Relaxed structures from a DFT study of an adlayer of CoCp on Co/Si-terminated CoSi(100)

They can include metastable forms and reference structures, such as a clean host or a free molecule. Learned potentials proposed many of the starting structures, and made any amorphous part.

A slab (C5Co65H5Si64), relaxed in rev-vdW-DF2 with the first 64 atoms held:
139
Lattice="12.4992 0 0 0 12.4992 0 0 0 27.5" pbc="T T F"
Co 0 2.219 6
Co 6.25 2.219 6
Co 3.125 5.344 6
Co 9.374 5.344 6
Co 0 8.469 6
Co 6.25 8.469 6
Co 3.125 11.594 6
Co 9.374 11.594 6
Si 0.983 0 6.055
Si 7.232 0 6.055
Si 4.107 3.125 6.055
Si 10.357 3.125 6.055
Si 0.983 6.25 6.055
Si 7.232 6.25 6.055
Si 4.107 9.374 6.055
Si 10.357 9.374 6.055
Si 4.687 0.58 6.874
Si 10.937 0.58 6.874
Co 2.468 1.562 6.929
Co 8.718 1.562 6.929
Si 1.562 3.704 6.874
Si 7.812 3.704 6.874
Co 5.593 4.687 6.929
Co 11.842 4.687 6.929
Si 4.687 6.829 6.874
Si 10.937 6.829 6.874
Co 2.468 7.812 6.929
Co 8.718 7.812 6.929
Si 1.562 9.954 6.874
Si 7.812 9.954 6.874
Co 5.593 10.937 6.929
Co 11.842 10.937 6.929
Co 4.687 2.468 8.21
Co 10.937 2.468 8.21
Co 1.562 5.593 8.21
Co 7.812 5.593 8.21
Co 4.687 8.718 8.21
Co 10.937 8.718 8.21
Co 1.562 11.842 8.21
Co 7.812 11.842 8.21
Si 0.58 1.562 8.264
Si 6.829 1.562 8.264
Si 3.704 4.687 8.264
Si 9.954 4.687 8.264
Si 0.58 7.812 8.264
Si 6.829 7.812 8.264
Si 3.704 10.937 8.264
Si 9.954 10.937 8.264
Co 5.344 0 9.138
Co 11.594 0 9.138
Si 3.125 0.983 9.084
Si 9.374 0.983 9.084
Co 2.219 3.125 9.138
Co 8.469 3.125 9.138
Si 0 4.107 9.084
Si 6.25 4.107 9.084
Co 5.344 6.25 9.138
Co 11.594 6.25 9.138
Si 3.125 7.232 9.084
Si 9.374 7.232 9.084
Co 2.219 9.374 9.138
Co 8.469 9.374 9.138
Si 0 10.357 9.084
Si 6.25 10.357 9.084
Co 0.003 2.213 10.428
Co 6.26 2.22 10.427
Co 3.134 5.34 10.425
Co 9.382 5.35 10.425
Co 0.025 8.459 10.413
Co 6.265 8.469 10.425
Co 3.139 11.589 10.426
Co 9.399 11.59 10.435
Si 7.238 0.011 10.494
Si 4.104 3.126 10.493
Si 10.353 3.12 10.493
Si 0.985 6.244 10.492
Si 7.233 6.259 10.499
Si 4.111 9.373 10.493
Si 10.37 9.358 10.47
Si 0.985 12.498 10.487
Si 4.689 0.578 11.298
Si 10.936 0.565 11.341
Co 2.475 1.536 11.309
Co 8.73 1.551 11.326
Si 1.562 3.69 11.302
Si 7.809 3.712 11.296
Co 5.602 4.669 11.307
Co 11.852 4.656 11.309
Si 4.692 6.822 11.302
Si 10.948 6.809 11.296
Co 2.489 7.782 11.311
Co 8.73 7.813 11.333
Si 1.577 9.939 11.301
Si 7.821 9.947 11.306
Co 5.608 10.919 11.308
Co 11.879 10.904 11.293
Co 4.727 2.495 12.612
Co 10.967 2.496 12.62
Co 1.607 5.606 12.612
Co 7.858 5.636 12.62
Co 4.741 8.739 12.612
Co 11.006 8.709 12.578
Co 7.826 11.832 12.603
Co 1.605 11.86 12.607
Si 10.029 10.848 12.714
Si 0.577 1.524 12.834
Si 6.856 1.56 12.846
Si 0.624 7.79 12.844
Si 3.731 10.926 12.837
Si 3.73 4.667 12.854
Si 9.985 4.685 12.855
Si 6.874 7.816 12.863
Co 2.195 3.064 13.405
Co 8.434 3.134 13.402
Co 5.335 6.211 13.405
Co 11.595 6.201 13.404
Co 2.224 9.321 13.408
Co 5.325 12.462 13.404
Si 3.216 0.946 13.465
Si 0.083 4.064 13.47
Si 6.331 4.092 13.468
Si 3.223 7.195 13.475
Si 9.477 7.206 13.477
Co 8.473 9.359 13.476
Si 0.113 10.305 13.471
Si 6.312 10.33 13.461
Co 11.587 12.411 13.457
Si 9.419 1.057 13.557
Co 9.379 11.652 14.678
H 8.429 9.182 15.956
H 11.051 9.852 16.096
C 8.829 10.191 16.077
C 10.213 10.536 16.209
H 6.977 11.468 16.239
C 8.061 11.39 16.282
C 10.298 11.936 16.489
C 8.961 12.458 16.548
H 11.214 0 16.649
H 8.686 0.991 16.753

A slab (C5Co65H5Si64, net moment 0.1 μB), relaxed in rev-vdW-DF2 with the first 64 atoms held:
139
Lattice="12.4992 0 0 0 12.4992 0 0 0 27.5" pbc="T T F"
Co 0 2.219 6
Co 6.25 2.219 6
Co 3.125 5.344 6
Co 9.374 5.344 6
Co 0 8.469 6
Co 6.25 8.469 6
Co 3.125 11.594 6
Co 9.374 11.594 6
Si 0.983 0 6.055
Si 7.232 0 6.055
Si 4.107 3.125 6.055
Si 10.357 3.125 6.055
Si 0.983 6.25 6.055
Si 7.232 6.25 6.055
Si 4.107 9.374 6.055
Si 10.357 9.374 6.055
Si 4.687 0.58 6.874
Si 10.937 0.58 6.874
Co 2.468 1.562 6.929
Co 8.718 1.562 6.929
Si 1.562 3.704 6.874
Si 7.812 3.704 6.874
Co 5.593 4.687 6.929
Co 11.842 4.687 6.929
Si 4.687 6.829 6.874
Si 10.937 6.829 6.874
Co 2.468 7.812 6.929
Co 8.718 7.812 6.929
Si 1.562 9.954 6.874
Si 7.812 9.954 6.874
Co 5.593 10.937 6.929
Co 11.842 10.937 6.929
Co 4.687 2.468 8.21
Co 10.937 2.468 8.21
Co 1.562 5.593 8.21
Co 7.812 5.593 8.21
Co 4.687 8.718 8.21
Co 10.937 8.718 8.21
Co 1.562 11.842 8.21
Co 7.812 11.842 8.21
Si 0.58 1.562 8.264
Si 6.829 1.562 8.264
Si 3.704 4.687 8.264
Si 9.954 4.687 8.264
Si 0.58 7.812 8.264
Si 6.829 7.812 8.264
Si 3.704 10.937 8.264
Si 9.954 10.937 8.264
Co 5.344 0 9.138
Co 11.594 0 9.138
Si 3.125 0.983 9.084
Si 9.374 0.983 9.084
Co 2.219 3.125 9.138
Co 8.469 3.125 9.138
Si 0 4.107 9.084
Si 6.25 4.107 9.084
Co 5.344 6.25 9.138
Co 11.594 6.25 9.138
Si 3.125 7.232 9.084
Si 9.374 7.232 9.084
Co 2.219 9.374 9.138
Co 8.469 9.374 9.138
Si 0 10.357 9.084
Si 6.25 10.357 9.084
Co 0.003 2.213 10.428
Co 6.26 2.221 10.427
Co 3.134 5.34 10.425
Co 9.382 5.35 10.425
Co 0.025 8.459 10.413
Co 6.264 8.469 10.425
Co 3.139 11.589 10.426
Co 9.399 11.59 10.436
Si 0.985 -0.001 10.487
Si 7.238 0.011 10.494
Si 4.104 3.126 10.493
Si 10.353 3.121 10.493
Si 0.985 6.244 10.492
Si 7.232 6.26 10.499
Si 4.111 9.373 10.493
Si 10.37 9.358 10.47
Si 4.689 0.579 11.298
Si 10.936 0.566 11.34
Co 2.475 1.537 11.309
Co 8.73 1.552 11.325
Si 1.562 3.691 11.302
Si 7.809 3.713 11.296
Co 5.602 4.669 11.307
Co 11.852 4.656 11.309
Si 4.692 6.822 11.302
Si 10.947 6.809 11.297
Co 2.489 7.782 11.311
Co 8.73 7.813 11.333
Si 1.577 9.939 11.302
Si 7.82 9.948 11.306
Co 5.608 10.92 11.307
Co 11.879 10.904 11.293
Co 4.727 2.495 12.612
Co 10.967 2.496 12.62
Co 1.607 5.607 12.612
Co 7.858 5.636 12.62
Co 4.74 8.739 12.612
Co 11.005 8.709 12.578
Co 7.825 11.834 12.604
Co 1.605 11.86 12.606
Si 10.028 10.848 12.712
Si 0.578 1.524 12.834
Si 6.855 1.561 12.847
Si 0.624 7.791 12.845
Si 3.73 10.927 12.837
Si 3.729 4.668 12.854
Si 9.984 4.686 12.855
Si 6.873 7.816 12.861
Co 2.194 3.065 13.405
Co 8.434 3.134 13.402
Co 5.335 6.212 13.405
Co 11.595 6.202 13.404
Co 2.224 9.321 13.408
Co 5.323 12.463 13.404
Si 3.215 0.947 13.465
Si 0.083 4.065 13.47
Si 6.331 4.092 13.468
Si 3.222 7.195 13.475
Si 9.476 7.208 13.479
Co 8.469 9.361 13.476
Si 0.113 10.305 13.472
Si 6.309 10.332 13.461
Co 11.588 12.411 13.456
Si 9.418 1.058 13.556
Co 9.384 11.653 14.677
H 8.352 9.223 15.958
H 10.999 9.784 16.078
C 8.793 10.214 16.079
C 10.191 10.502 16.2
C 8.075 11.443 16.289
H 6.995 11.566 16.252
C 10.336 11.897 16.479
C 9.021 12.474 16.549
H 11.275 12.423 16.633
H 8.789 1.016 16.758

A slab (C5Co65H5Si64), relaxed in rev-vdW-DF2 with the first 64 atoms held:
139
Lattice="12.4992 0 0 0 12.4992 0 0 0 27.5" pbc="T T F"
Co 0 2.219 6
Co 6.25 2.219 6
Co 3.125 5.344 6
Co 9.374 5.344 6
Co 0 8.469 6
Co 6.25 8.469 6
Co 3.125 11.594 6
Co 9.374 11.594 6
Si 0.983 0 6.055
Si 7.232 0 6.055
Si 4.107 3.125 6.055
Si 10.357 3.125 6.055
Si 0.983 6.25 6.055
Si 7.232 6.25 6.055
Si 4.107 9.374 6.055
Si 10.357 9.374 6.055
Si 4.687 0.58 6.874
Si 10.937 0.58 6.874
Co 2.468 1.562 6.929
Co 8.718 1.562 6.929
Si 1.562 3.704 6.874
Si 7.812 3.704 6.874
Co 5.593 4.687 6.929
Co 11.842 4.687 6.929
Si 4.687 6.829 6.874
Si 10.937 6.829 6.874
Co 2.468 7.812 6.929
Co 8.718 7.812 6.929
Si 1.562 9.954 6.874
Si 7.812 9.954 6.874
Co 5.593 10.937 6.929
Co 11.842 10.937 6.929
Co 4.687 2.468 8.21
Co 10.937 2.468 8.21
Co 1.562 5.593 8.21
Co 7.812 5.593 8.21
Co 4.687 8.718 8.21
Co 10.937 8.718 8.21
Co 1.562 11.842 8.21
Co 7.812 11.842 8.21
Si 0.58 1.562 8.264
Si 6.829 1.562 8.264
Si 3.704 4.687 8.264
Si 9.954 4.687 8.264
Si 0.58 7.812 8.264
Si 6.829 7.812 8.264
Si 3.704 10.937 8.264
Si 9.954 10.937 8.264
Co 5.344 0 9.138
Co 11.594 0 9.138
Si 3.125 0.983 9.084
Si 9.374 0.983 9.084
Co 2.219 3.125 9.138
Co 8.469 3.125 9.138
Si 0 4.107 9.084
Si 6.25 4.107 9.084
Co 5.344 6.25 9.138
Co 11.594 6.25 9.138
Si 3.125 7.232 9.084
Si 9.374 7.232 9.084
Co 2.219 9.374 9.138
Co 8.469 9.374 9.138
Si 0 10.357 9.084
Si 6.25 10.357 9.084
Co 0.027 2.215 10.423
Co 6.262 2.22 10.424
Co 3.137 5.338 10.424
Co 9.387 5.342 10.433
Co 0.012 8.461 10.422
Co 6.257 8.47 10.425
Co 3.138 11.589 10.426
Co 9.391 11.594 10.427
Si 7.237 0.006 10.493
Si 4.108 3.124 10.494
Si 10.368 3.122 10.493
Si 0.982 6.238 10.501
Si 7.23 6.259 10.477
Si 4.104 9.373 10.495
Si 10.359 9.372 10.486
Si 0.989 12.496 10.494
Si 4.7 0.57 11.3
Si 10.957 0.567 11.3
Co 2.5 1.531 11.31
Co 8.736 1.552 11.32
Si 1.568 3.69 11.308
Si 7.819 3.687 11.324
Co 5.607 4.663 11.311
Co 11.868 4.665 11.318
Si 4.69 6.821 11.3
Si 10.952 6.828 11.31
Co 2.479 7.776 11.316
Co 8.725 7.808 11.298
Si 1.57 9.936 11.301
Si 7.813 9.957 11.301
Co 5.607 10.914 11.311
Co 11.864 10.902 11.305
Co 4.755 2.49 12.611
Co 11.023 2.474 12.597
Co 1.605 5.593 12.628
Co 7.822 5.638 12.583
Co 4.729 8.74 12.614
Co 10.975 8.739 12.607
Co 1.614 11.855 12.611
Co 7.859 11.873 12.61
Si 9.921 4.738 12.738
Si 0.631 1.539 12.85
Si 6.884 1.566 12.844
Si 3.737 4.676 12.843
Si 0.589 7.761 12.847
Si 6.854 7.813 12.841
Si 9.987 10.916 12.829
Si 3.739 10.916 12.857
Co 2.248 3.06 13.397
Co 5.339 6.207 13.404
Co 2.206 9.309 13.401
Co 8.449 9.348 13.415
Co 11.602 12.428 13.401
Co 5.348 12.461 13.403
Si 3.237 0.94 13.469
Si 9.495 0.927 13.45
Co 8.504 3.071 13.479
Si 6.345 4.083 13.472
Co 11.512 6.215 13.465
Si 3.219 7.185 13.472
Si 9.423 7.239 13.473
Si 0.101 10.302 13.462
Si 6.341 10.334 13.476
Si 0.142 4.046 13.557
Co 10.727 4.003 14.685
H 8.357 2.821 15.937
H 8.747 5.502 16.049
C 9.316 3.327 16.065
H 10.781 1.621 16.25
C 9.512 4.742 16.19
C 10.586 2.69 16.292
C 10.891 4.976 16.483
C 11.552 3.702 16.559
H 11.354 5.948 16.637
H 0.106 3.538 16.774

A slab (C5Co65H5Si64, net moment 0.1 μB), relaxed in rev-vdW-DF2 with the first 64 atoms held:
139
Lattice="12.4992 0 0 0 12.4992 0 0 0 27.5" pbc="T T F"
Co 0 2.219 6
Co 6.25 2.219 6
Co 3.125 5.344 6
Co 9.374 5.344 6
Co 0 8.469 6
Co 6.25 8.469 6
Co 3.125 11.594 6
Co 9.374 11.594 6
Si 0.983 0 6.055
Si 7.232 0 6.055
Si 4.107 3.125 6.055
Si 10.357 3.125 6.055
Si 0.983 6.25 6.055
Si 7.232 6.25 6.055
Si 4.107 9.374 6.055
Si 10.357 9.374 6.055
Si 4.687 0.58 6.874
Si 10.937 0.58 6.874
Co 2.468 1.562 6.929
Co 8.718 1.562 6.929
Si 1.562 3.704 6.874
Si 7.812 3.704 6.874
Co 5.593 4.687 6.929
Co 11.842 4.687 6.929
Si 4.687 6.829 6.874
Si 10.937 6.829 6.874
Co 2.468 7.812 6.929
Co 8.718 7.812 6.929
Si 1.562 9.954 6.874
Si 7.812 9.954 6.874
Co 5.593 10.937 6.929
Co 11.842 10.937 6.929
Co 4.687 2.468 8.21
Co 10.937 2.468 8.21
Co 1.562 5.593 8.21
Co 7.812 5.593 8.21
Co 4.687 8.718 8.21
Co 10.937 8.718 8.21
Co 1.562 11.842 8.21
Co 7.812 11.842 8.21
Si 0.58 1.562 8.264
Si 6.829 1.562 8.264
Si 3.704 4.687 8.264
Si 9.954 4.687 8.264
Si 0.58 7.812 8.264
Si 6.829 7.812 8.264
Si 3.704 10.937 8.264
Si 9.954 10.937 8.264
Co 5.344 0 9.138
Co 11.594 0 9.138
Si 3.125 0.983 9.084
Si 9.374 0.983 9.084
Co 2.219 3.125 9.138
Co 8.469 3.125 9.138
Si 0 4.107 9.084
Si 6.25 4.107 9.084
Co 5.344 6.25 9.138
Co 11.594 6.25 9.138
Si 3.125 7.232 9.084
Si 9.374 7.232 9.084
Co 2.219 9.374 9.138
Co 8.469 9.374 9.138
Si 0 10.357 9.084
Si 6.25 10.357 9.084
Co 0.015 2.22 10.425
Co 6.275 2.209 10.413
Co 3.149 5.341 10.436
Co 9.388 5.339 10.426
Co 0.01 8.47 10.427
Co 6.252 8.463 10.428
Co 3.133 11.6 10.425
Co 9.384 11.589 10.425
Si 0.983 0.01 10.499
Si 4.12 3.109 10.471
Si 10.36 3.124 10.493
Si 7.235 6.248 10.487
Si 0.988 6.261 10.494
Si 4.104 9.37 10.493
Si 10.354 9.376 10.493
Si 7.235 12.494 10.492
Si 4.697 0.559 11.297
Si 10.941 0.573 11.302
Co 8.738 1.533 11.311
Co 2.48 1.564 11.333
Si 1.57 3.699 11.306
Si 7.827 3.69 11.302
Co 5.63 4.654 11.294
Co 11.857 4.671 11.307
Si 4.687 6.815 11.341
Si 10.938 6.828 11.298
Co 2.48 7.801 11.325
Co 8.724 7.786 11.309
Si 7.811 9.941 11.302
Si 1.559 9.962 11.296
Co 5.602 10.906 11.309
Co 11.852 10.919 11.307
Co 4.755 2.459 12.579
Co 10.99 2.49 12.612
Co 1.576 5.585 12.604
Co 7.855 5.611 12.607
Co 4.718 8.746 12.62
Co 10.976 8.745 12.612
Co 1.608 11.886 12.62
Co 7.856 11.856 12.612
Si 3.779 4.598 12.713
Si 6.873 1.541 12.845
Si 9.98 4.677 12.838
Si 0.605 7.811 12.847
Si 6.827 7.774 12.835
Si 0.624 1.567 12.861
Si 3.735 10.935 12.855
Si 9.979 10.917 12.854
Co 8.474 3.071 13.408
Co 11.573 6.214 13.404
Co 8.444 9.315 13.405
Co 2.184 9.384 13.402
Co 5.345 12.452 13.405
Co 11.584 12.461 13.405
Si 9.472 0.946 13.475
Si 3.225 0.959 13.48
Co 2.219 3.113 13.475
Si 0.059 4.084 13.461
Si 6.363 4.055 13.472
Co 5.339 6.161 13.457
Si 9.464 7.197 13.466
Si 0.081 10.342 13.468
Si 6.332 10.315 13.47
Si 3.169 7.308 13.556
Co 3.136 5.404 14.677
H 2.067 2.999 15.972
H 4.724 3.511 16.079
C 2.527 3.982 16.089
C 3.93 4.244 16.203
C 1.832 5.224 16.296
H 0.754 5.367 16.263
C 4.102 5.637 16.473
C 2.799 6.239 16.546
H 5.052 6.147 16.62
H 2.587 7.285 16.752

A slab (C5Co65H5Si64), relaxed in rev-vdW-DF2 with the first 64 atoms held:
139
Lattice="12.4992 0 0 0 12.4992 0 0 0 27.5" pbc="T T F"
Co 0 2.219 6
Co 6.25 2.219 6
Co 3.125 5.344 6
Co 9.374 5.344 6
Co 0 8.469 6
Co 6.25 8.469 6
Co 3.125 11.594 6
Co 9.374 11.594 6
Si 0.983 0 6.055
Si 7.232 0 6.055
Si 4.107 3.125 6.055
Si 10.357 3.125 6.055
Si 0.983 6.25 6.055
Si 7.232 6.25 6.055
Si 4.107 9.374 6.055
Si 10.357 9.374 6.055
Si 4.687 0.58 6.874
Si 10.937 0.58 6.874
Co 2.468 1.562 6.929
Co 8.718 1.562 6.929
Si 1.562 3.704 6.874
Si 7.812 3.704 6.874
Co 5.593 4.687 6.929
Co 11.842 4.687 6.929
Si 4.687 6.829 6.874
Si 10.937 6.829 6.874
Co 2.468 7.812 6.929
Co 8.718 7.812 6.929
Si 1.562 9.954 6.874
Si 7.812 9.954 6.874
Co 5.593 10.937 6.929
Co 11.842 10.937 6.929
Co 4.687 2.468 8.21
Co 10.937 2.468 8.21
Co 1.562 5.593 8.21
Co 7.812 5.593 8.21
Co 4.687 8.718 8.21
Co 10.937 8.718 8.21
Co 1.562 11.842 8.21
Co 7.812 11.842 8.21
Si 0.58 1.562 8.264
Si 6.829 1.562 8.264
Si 3.704 4.687 8.264
Si 9.954 4.687 8.264
Si 0.58 7.812 8.264
Si 6.829 7.812 8.264
Si 3.704 10.937 8.264
Si 9.954 10.937 8.264
Co 5.344 0 9.138
Co 11.594 0 9.138
Si 3.125 0.983 9.084
Si 9.374 0.983 9.084
Co 2.219 3.125 9.138
Co 8.469 3.125 9.138
Si 0 4.107 9.084
Si 6.25 4.107 9.084
Co 5.344 6.25 9.138
Co 11.594 6.25 9.138
Si 3.125 7.232 9.084
Si 9.374 7.232 9.084
Co 2.219 9.374 9.138
Co 8.469 9.374 9.138
Si 0 10.357 9.084
Si 6.25 10.357 9.084
Co 0.026 2.215 10.423
Co 6.261 2.22 10.424
Co 3.137 5.338 10.424
Co 9.387 5.342 10.433
Co 0.012 8.461 10.422
Co 6.257 8.47 10.425
Co 3.137 11.589 10.426
Co 9.391 11.594 10.427
Si 7.237 0.006 10.494
Si 4.108 3.124 10.494
Si 10.368 3.122 10.493
Si 0.982 6.238 10.501
Si 7.23 6.259 10.477
Si 4.104 9.373 10.495
Si 10.359 9.372 10.486
Si 0.989 12.496 10.494
Si 4.7 0.57 11.3
Si 10.956 0.567 11.3
Co 2.5 1.531 11.31
Co 8.736 1.553 11.32
Si 1.568 3.69 11.308
Si 7.819 3.687 11.324
Co 5.607 4.663 11.311
Co 11.868 4.665 11.318
Si 4.689 6.822 11.3
Si 10.951 6.828 11.309
Co 2.479 7.776 11.316
Co 8.725 7.808 11.298
Si 1.57 9.936 11.301
Si 7.813 9.957 11.301
Co 5.607 10.914 11.311
Co 11.864 10.902 11.305
Co 4.755 2.49 12.611
Co 11.022 2.474 12.597
Co 1.605 5.593 12.628
Co 7.821 5.638 12.583
Co 4.729 8.741 12.614
Co 10.975 8.739 12.607
Co 1.614 11.855 12.611
Co 7.859 11.873 12.61
Si 9.921 4.738 12.737
Si 0.631 1.539 12.85
Si 6.884 1.566 12.844
Si 3.737 4.676 12.843
Si 0.589 7.761 12.847
Si 6.854 7.813 12.841
Si 9.987 10.916 12.829
Si 3.739 10.916 12.857
Co 2.248 3.061 13.397
Co 5.339 6.207 13.404
Co 2.206 9.309 13.401
Co 8.449 9.349 13.415
Co 11.602 12.428 13.402
Co 5.348 12.461 13.403
Si 3.237 0.94 13.469
Si 9.495 0.927 13.451
Co 8.503 3.072 13.479
Si 6.345 4.083 13.472
Co 11.512 6.216 13.465
Si 3.219 7.185 13.472
Si 9.423 7.239 13.473
Si 0.101 10.302 13.461
Si 6.341 10.334 13.476
Si 0.142 4.046 13.556
Co 10.726 4.006 14.684
H 8.355 2.83 15.94
H 8.748 5.511 16.044
C 9.315 3.335 16.067
C 9.513 4.75 16.188
H 10.778 1.628 16.257
C 10.585 2.698 16.296
C 10.892 4.984 16.479
C 11.552 3.71 16.559
H 11.357 5.956 16.63
H 0.106 3.546 16.775

A slab (C10Co66H10Si64), relaxed in rev-vdW-DF2 with the first 64 atoms held:
150
Lattice="12.4992 0 0 0 12.4992 0 0 0 27.5" pbc="T T F"
Co 0 2.219 6
Co 6.25 2.219 6
Co 3.125 5.344 6
Co 9.374 5.344 6
Co 0 8.469 6
Co 6.25 8.469 6
Co 3.125 11.594 6
Co 9.374 11.594 6
Si 0.983 0 6.055
Si 7.232 0 6.055
Si 4.107 3.125 6.055
Si 10.357 3.125 6.055
Si 0.983 6.25 6.055
Si 7.232 6.25 6.055
Si 4.107 9.374 6.055
Si 10.357 9.374 6.055
Si 4.687 0.58 6.874
Si 10.937 0.58 6.874
Co 2.468 1.562 6.929
Co 8.718 1.562 6.929
Si 1.562 3.704 6.874
Si 7.812 3.704 6.874
Co 5.593 4.687 6.929
Co 11.842 4.687 6.929
Si 4.687 6.829 6.874
Si 10.937 6.829 6.874
Co 2.468 7.812 6.929
Co 8.718 7.812 6.929
Si 1.562 9.954 6.874
Si 7.812 9.954 6.874
Co 5.593 10.937 6.929
Co 11.842 10.937 6.929
Co 4.687 2.468 8.21
Co 10.937 2.468 8.21
Co 1.562 5.593 8.21
Co 7.812 5.593 8.21
Co 4.687 8.718 8.21
Co 10.937 8.718 8.21
Co 1.562 11.842 8.21
Co 7.812 11.842 8.21
Si 0.58 1.562 8.264
Si 6.829 1.562 8.264
Si 3.704 4.687 8.264
Si 9.954 4.687 8.264
Si 0.58 7.812 8.264
Si 6.829 7.812 8.264
Si 3.704 10.937 8.264
Si 9.954 10.937 8.264
Co 5.344 0 9.138
Co 11.594 0 9.138
Si 3.125 0.983 9.084
Si 9.374 0.983 9.084
Co 2.219 3.125 9.138
Co 8.469 3.125 9.138
Si 0 4.107 9.084
Si 6.25 4.107 9.084
Co 5.344 6.25 9.138
Co 11.594 6.25 9.138
Si 3.125 7.232 9.084
Si 9.374 7.232 9.084
Co 2.219 9.374 9.138
Co 8.469 9.374 9.138
Si 0 10.357 9.084
Si 6.25 10.357 9.084
Co 0.012 2.224 10.426
Co 6.266 2.205 10.414
Co 3.144 5.349 10.435
Co 9.385 5.337 10.424
Co 0.012 8.474 10.426
Co 6.266 8.455 10.414
Co 3.144 11.598 10.435
Co 9.384 11.587 10.424
Si 0.988 0.023 10.499
Si 4.115 3.104 10.47
Si 10.355 3.127 10.494
Si 7.236 6.242 10.487
Si 0.988 6.272 10.499
Si 4.115 9.354 10.47
Si 10.355 9.376 10.494
Si 7.235 12.492 10.487
Si 4.691 0.554 11.333
Si 10.934 0.58 11.295
Co 8.727 1.53 11.308
Co 2.475 1.577 11.347
Si 1.561 3.713 11.304
Si 7.819 3.683 11.301
Co 5.623 4.647 11.29
Co 11.85 4.677 11.303
Si 4.692 6.804 11.332
Si 10.935 6.829 11.296
Co 2.475 7.827 11.348
Co 8.727 7.78 11.308
Si 7.819 9.933 11.301
Si 1.562 9.962 11.305
Co 5.622 10.897 11.29
Co 11.849 10.926 11.302
Co 4.737 2.466 12.586
Co 10.98 2.495 12.612
Co 1.573 5.607 12.608
Co 7.851 5.6 12.608
Co 4.737 8.716 12.587
Co 10.979 8.744 12.612
Co 7.85 11.85 12.608
Co 1.572 11.856 12.606
Si 3.774 4.614 12.714
Si 3.773 10.863 12.717
Si 6.84 1.517 12.84
Si 6.84 7.767 12.84
Si 0.614 1.581 12.861
Si 9.974 4.674 12.854
Si 0.614 7.83 12.861
Si 9.973 10.924 12.854
Co 8.454 3.059 13.405
Co 11.569 6.226 13.402
Co 8.453 9.309 13.405
Co 11.569 12.475 13.4
Si 9.463 0.943 13.467
Co 2.191 3.165 13.476
Si 6.346 4.045 13.467
Si 0.043 4.103 13.456
Co 5.341 6.163 13.454
Si 9.463 7.193 13.467
Co 2.193 9.411 13.48
Si 6.345 10.296 13.468
Si 0.042 10.351 13.452
Co 5.339 12.414 13.456
Si 3.179 1.072 13.564
Si 3.181 7.317 13.562
Co 3.148 5.418 14.69
Co 3.136 11.672 14.689
H 1.929 3.055 15.901
H 2 9.246 15.863
H 4.623 3.37 15.992
H 4.675 9.695 16.017
C 2.486 10.211 16.032
C 2.464 3.994 16.059
C 3.885 4.151 16.165
C 3.894 10.437 16.173
C 1.861 5.273 16.322
H 0.795 5.492 16.308
C 1.815 11.459 16.289
H 0.741 11.625 16.25
C 4.159 5.516 16.482
C 4.093 11.813 16.506
H 5.145 5.95 16.632
C 2.903 6.205 16.596
C 2.803 12.438 16.593
H 5.052 12.293 16.681
H 2.613 0.977 16.854
H 2.772 7.252 16.857
